Relaxed point defects in IrSi (Pnma)

Each is one defect in a periodic cell, named by the atoms that it adds and removes. Nearby atoms may have rearranged, and its site needn't be the most stable one. Unless it was free, the lattice is the bulk crystal's, which may come from another functional.

Pd in place of one Ir atom (Ir31PdSi32), relaxed in r2SCAN:
64
Lattice="5.5415 -6.5006 6.2722 -5.5415 -6.5006 6.2722 -5.5415 -6.5006 -6.2722" pbc="T T T"
Si -4.537 -8.965 -2.747
Si -4.491 -5.687 -2.691
Ir -2.763 -7.346 -1.866
Ir -2.761 -4.029 -1.866
Ir -8.317 -10.555 -1.837
Ir -2.778 -10.549 -1.833
Ir -5.549 -10.589 -1.265
Ir -5.537 -7.337 -1.324
Si -7.326 -12.185 -0.375
Si -1.799 -12.186 -0.396
Si -7.301 -8.93 -0.389
Si -1.758 -8.941 -0.379
Si -1.749 -5.688 -0.437
Si -1.754 -2.429 -0.385
Si -3.781 -10.55 0.429
Si -3.767 -7.297 0.367
Ir -5.547 -12.188 1.308
Pd -0.003 -12.185 1.278
Ir -5.531 -8.855 1.287
Ir 0.007 -8.874 1.296
Ir 0.014 -5.687 1.271
Ir 0.008 -2.5 1.292
Ir -8.342 -12.188 1.848
Ir -2.768 -8.894 1.849
Ir -2.76 -5.685 1.839
Ir -2.743 -12.189 1.87
Si -1.02 -13.854 2.721
Si -6.529 -13.847 2.718
Si -6.53 -10.528 2.717
Si -1.023 -10.52 2.722
Si -1.009 -7.284 2.762
Si -1.009 -4.088 2.761
Si -4.526 -15.463 3.523
Si -4.554 -12.189 3.546
Si -4.529 -8.91 3.531
Si 1.004 -8.907 3.529
Si -4.519 -5.682 3.545
Si 1.023 -5.685 3.533
Ir -2.771 -13.822 4.417
Ir -2.77 -10.559 4.418
Ir -2.776 -7.311 4.435
Ir 2.764 -7.319 4.438
Ir 0.006 -10.54 4.948
Ir -5.546 -17.068 5.021
Ir -5.54 -13.862 4.97
Ir -5.538 -10.521 4.969
Ir -5.546 -7.294 5.02
Ir -0.007 -7.278 5.007
Si -1.748 -12.188 5.851
Si -1.76 -8.942 5.877
Si -3.772 -13.795 6.643
Si -3.77 -10.579 6.643
Si 1.777 -10.576 6.637
Si -3.755 -17.018 6.695
Si -3.755 -7.355 6.692
Si 1.764 -7.323 6.697
Ir 0.014 -12.183 7.549
Ir 0.011 -9.015 7.555
Ir -2.757 -15.373 8.126
Ir -2.756 -12.187 8.12
Ir -2.757 -8.998 8.124
Ir 2.777 -8.977 8.118
Si -1.006 -13.78 9.041
Si -1.009 -10.588 9.04

Pd in place of one Si atom (Ir32PdSi31), relaxed in r2SCAN:
64
Lattice="5.5415 -6.5006 6.2722 -5.5415 -6.5006 6.2722 -5.5415 -6.5006 -6.2722" pbc="T T T"
Si -4.537 -8.901 -2.759
Pd -4.575 -5.688 -2.669
Ir -8.329 -10.484 -1.928
Ir -2.772 -10.532 -1.927
Ir -2.805 -7.529 -1.722
Ir -2.805 -3.847 -1.722
Ir -5.552 -10.559 -1.352
Ir -5.595 -7.54 -1.074
Si -7.293 -12.189 -0.525
Si -1.698 -12.189 -0.547
Si -7.338 -8.982 -0.363
Si -1.916 -5.688 -0.428
Si -1.725 -9.007 -0.323
Si -1.725 -2.369 -0.323
Si -3.763 -10.643 0.3
Si -3.779 -7.424 0.539
Ir 0.042 -12.189 1.048
Ir -5.475 -12.189 1.275
Ir -5.521 -9.203 1.303
Ir 0.024 -9.143 1.32
Ir -0.066 -5.688 1.29
Ir 0.024 -2.233 1.32
Ir -8.246 -12.189 1.708
Ir -2.69 -12.189 1.815
Ir -2.828 -5.688 1.846
Ir -2.73 -9.17 1.873
Si -1.016 -7.381 2.648
Si -1.016 -3.995 2.648
Si -6.621 -13.713 2.843
Si -6.621 -10.664 2.843
Si -0.924 -13.657 2.871
Si -0.924 -10.72 2.871
Si -4.527 -15.309 3.507
Si -4.469 -12.189 3.539
Si -4.527 -9.068 3.507
Si 1.005 -8.976 3.513
Si 0.971 -5.688 3.469
Si -4.595 -5.688 3.563
Ir -2.788 -7.392 4.345
Ir 2.77 -7.345 4.345
Ir -2.766 -13.776 4.47
Ir -2.766 -10.602 4.47
Ir -5.541 -16.92 4.899
Ir -5.541 -7.457 4.899
Ir -0.011 -7.318 4.92
Ir -5.564 -13.74 5.043
Ir -5.564 -10.637 5.043
Ir -0.054 -10.336 5.199
Si -1.695 -12.189 5.916
Si -1.797 -8.894 5.909
Si -3.795 -17.099 6.547
Si -3.795 -7.278 6.547
Si 1.779 -7.234 6.572
Si -3.78 -13.852 6.741
Si -3.78 -10.525 6.741
Si 1.763 -10.453 6.812
Ir -0.025 -12.189 7.601
Ir 0.02 -8.673 7.575
Ir -2.758 -15.633 8.122
Ir -2.796 -12.189 8.103
Ir -2.758 -8.744 8.122
Ir 2.812 -8.706 8.146
Si -0.979 -13.919 8.916
Si -0.979 -10.458 8.916
